Relaxed structures: Fm-3m VN(100) on P42/mnm Ti2N(210)

4 cells of VN(100) on 1 of Ti2N(210), with [011] along [001]; the film is strained by +4.3% and −4.9% in the plane and +0.2% along its normal. The learned potential PET-MAD placed the film on the substrate, for up to three pairs of terminations. DFT then relaxed up to 6 Å on each side of the interface, with the rest of the substrate held and the rest of the film rigid, and the same atoms of each slab alone.

The interface (36 N, 24 Ti and 24 V atoms), relaxed in r2SCAN+rVV10:
84
Lattice="3.0236 0 0 0 11.031 0 0 0 38.4" pbc="T T F"
N 1.512 3.309 7.143
Ti 1.512 1.462 7.629
N 3.023 0.145 7.736
Ti 0.002 7.246 7.671
Ti 3.023 4.208 7.867
Ti 1.512 9.789 8.219
N 1.513 7.786 8.857
Ti 1.512 5.871 9.719
Ti 0 0.576 9.84
N 0 4.44 9.959
Ti 0 8.296 10.214
Ti 1.511 3.054 10.357
N 1.512 1.106 11.143
Ti 1.512 10.184 11.826
Ti 3.023 5.006 11.977
N 0 8.825 12.202
Ti 0 1.552 12.445
Ti 1.512 7.479 12.651
N 1.512 5.516 13.305
Ti 1.512 3.552 13.96
Ti 0 9.42 14.214
N 0 2.201 14.419
Ti 0 6.03 14.59
Ti 1.512 0.825 14.785
N 1.512 9.922 15.536
Ti 1.512 7.944 16.249
Ti 0 2.678 16.465
N 0 6.555 16.566
Ti 1.512 5.155 16.827
Ti 0 10.46 16.86
N 1.512 3.241 17.776
Ti 3.023 6.946 18.594
Ti 1.513 1.301 18.755
N 0.002 10.839 18.889
Ti 0.001 3.985 18.973
Ti 1.512 9.361 19.092
N 1.512 7.085 20.113
N 1.522 4.213 20.689
N 1.51 1.383 20.841
V 3.013 0.053 20.929
V 0.004 2.632 21.086
V 0.008 5.736 21.066
V 0.001 8.153 21.143
N 1.514 9.617 21.056
V 1.524 4.176 22.8
V 1.534 1.457 22.935
N 0.017 0.021 23.007
N 0.011 5.531 23.012
V 1.555 9.603 23.008
N 0.016 2.826 23.053
V 1.523 6.917 23.102
N 0.025 8.275 23.101
N 1.488 1.407 25.04
N 1.531 4.158 25.028
V 0.047 5.457 25.145
N 1.526 6.919 25.102
V 2.989 8.394 25.148
N 1.464 9.703 25.073
V 2.932 0.002 25.157
V 3.001 2.82 25.156
N 0.049 0.035 27.121
V 1.56 1.414 27.121
N 0.049 2.792 27.121
V 1.56 4.171 27.121
N 0.049 5.55 27.121
V 1.56 6.929 27.121
N 0.049 8.308 27.121
V 1.56 9.687 27.121
N 1.565 1.409 29.154
N 1.565 4.167 29.154
N 1.565 6.925 29.154
N 1.565 9.683 29.154
V 0.052 0.029 29.266
V 0.052 2.787 29.266
V 0.052 5.545 29.266
V 0.052 8.302 29.266
V 1.554 1.414 31.067
V 1.554 4.171 31.067
V 1.554 6.929 31.067
V 1.554 9.687 31.067
N 0.047 0.037 31.308
N 0.047 2.795 31.308
N 0.047 5.552 31.308
N 0.047 8.31 31.308

The strained slab of Fm-3m VN(100) alone (24 N and 24 V atoms), relaxed in r2SCAN+rVV10:
48
Lattice="3.0236 0 0 0 11.031 0 0 0 24" pbc="T T F"
N 1.378 1.352 6.79
N 1.369 4.102 6.785
N 1.362 6.867 6.789
N 1.365 9.617 6.785
V 2.883 2.734 7.043
V 2.869 5.478 7.037
V 2.861 8.247 7.044
V 2.884 10.993 7.036
V 1.397 1.294 8.883
N 2.902 2.728 8.946
V 1.406 4.163 8.884
V 1.413 6.812 8.883
N 2.908 8.244 8.947
V 1.41 9.679 8.884
N 2.916 5.485 8.972
N 2.91 11 8.972
N 1.309 1.35 10.966
N 1.323 4.109 10.978
N 1.31 6.865 10.967
N 1.323 9.625 10.978
V 2.79 2.707 11.085
V 2.777 5.511 11.108
V 2.79 8.223 11.083
V 2.776 11.028 11.109
V 1.506 1.352 13.035
N 3.018 2.731 13.035
V 1.506 4.11 13.035
N 3.018 5.489 13.035
V 1.506 6.868 13.035
N 3.018 8.247 13.035
V 1.506 9.626 13.035
N 3.018 11.005 13.035
N 1.51 1.348 15.068
N 1.51 4.106 15.068
N 1.51 6.864 15.068
N 1.51 9.621 15.068
V 3.021 2.726 15.18
V 3.021 5.483 15.18
V 3.021 8.241 15.18
V 3.021 10.999 15.18
V 1.5 1.353 16.982
V 1.5 4.11 16.982
V 1.5 6.868 16.982
V 1.5 9.626 16.982
N 3.016 2.733 17.222
N 3.016 5.491 17.222
N 3.016 8.249 17.222
N 3.016 11.007 17.222

The interface (36 N, 24 Ti and 24 V atoms), relaxed in r2SCAN+rVV10:
84
Lattice="3.0236 0 0 0 11.031 0 0 0 38.4" pbc="T T F"
Ti 0.002 2.795 7.425
Ti 1.512 8.176 7.435
N 3.02 6.832 7.5
Ti 3.023 10.81 7.734
Ti 1.51 5.409 7.964
N 1.513 3.372 8.601
Ti 1.513 1.441 9.464
Ti 3.022 7.179 9.61
N 0 0.028 9.77
Ti 3.023 3.896 9.957
Ti 1.512 9.665 10.066
N 1.512 7.725 10.906
Ti 1.511 5.768 11.586
Ti 3.023 0.595 11.751
N 3.023 4.404 11.967
Ti 0 8.17 12.207
Ti 1.512 3.066 12.412
N 1.512 1.103 13.067
Ti 1.512 10.171 13.721
Ti 0 5.067 13.927
N 0.012 8.83 14.148
Ti 2.993 1.632 14.391
Ti 1.532 7.444 14.463
N 1.561 5.514 15.306
Ti 1.378 3.544 16.231
Ti 0.031 9.255 16.162
N 2.885 2.093 16.412
Ti 0.13 6.19 16.502
Ti 1.417 0.663 16.606
N 1.537 9.784 17.467
Ti 2.666 2.195 18.531
N 1.057 3.532 18.549
N 0.689 6.424 18.517
Ti 1.9 7.918 18.519
Ti 2.421 4.926 18.749
Ti 2.977 10.386 18.718
N 2.598 2.138 20.605
N 2.301 7.726 20.606
V 1.086 3.422 20.738
N 2.447 4.941 20.721
V 0.793 6.429 20.719
N 2.53 10.468 20.685
V 1.106 0.862 20.835
V 0.801 8.972 20.864
V 2.381 2.208 22.63
V 2.388 4.939 22.692
V 2.544 7.712 22.668
V 2.53 10.444 22.689
N 0.946 0.795 22.786
N 0.89 3.557 22.773
N 0.948 6.323 22.752
N 1.017 9.081 22.837
N 2.556 2.181 24.756
N 2.492 4.931 24.787
N 2.366 7.684 24.766
N 2.436 10.456 24.801
V 1.001 0.843 24.89
V 1.134 3.507 24.873
V 0.883 6.338 24.864
V 0.771 9.026 24.885
N 0.952 0.797 26.842
V 2.463 2.176 26.842
N 0.952 3.555 26.842
V 2.463 4.934 26.842
N 0.952 6.313 26.842
V 2.463 7.692 26.842
N 0.952 9.071 26.842
V 2.463 10.45 26.842
N 2.468 2.172 28.875
N 2.468 4.93 28.875
N 2.468 7.687 28.875
N 2.468 10.445 28.875
V 0.955 0.792 28.987
V 0.955 3.55 28.987
V 0.955 6.307 28.987
V 0.955 9.065 28.987
V 2.457 2.176 30.789
V 2.457 4.934 30.789
V 2.457 7.692 30.789
V 2.457 10.45 30.789
N 0.95 0.799 31.029
N 0.95 3.557 31.029
N 0.95 6.315 31.029
N 0.95 9.073 31.029
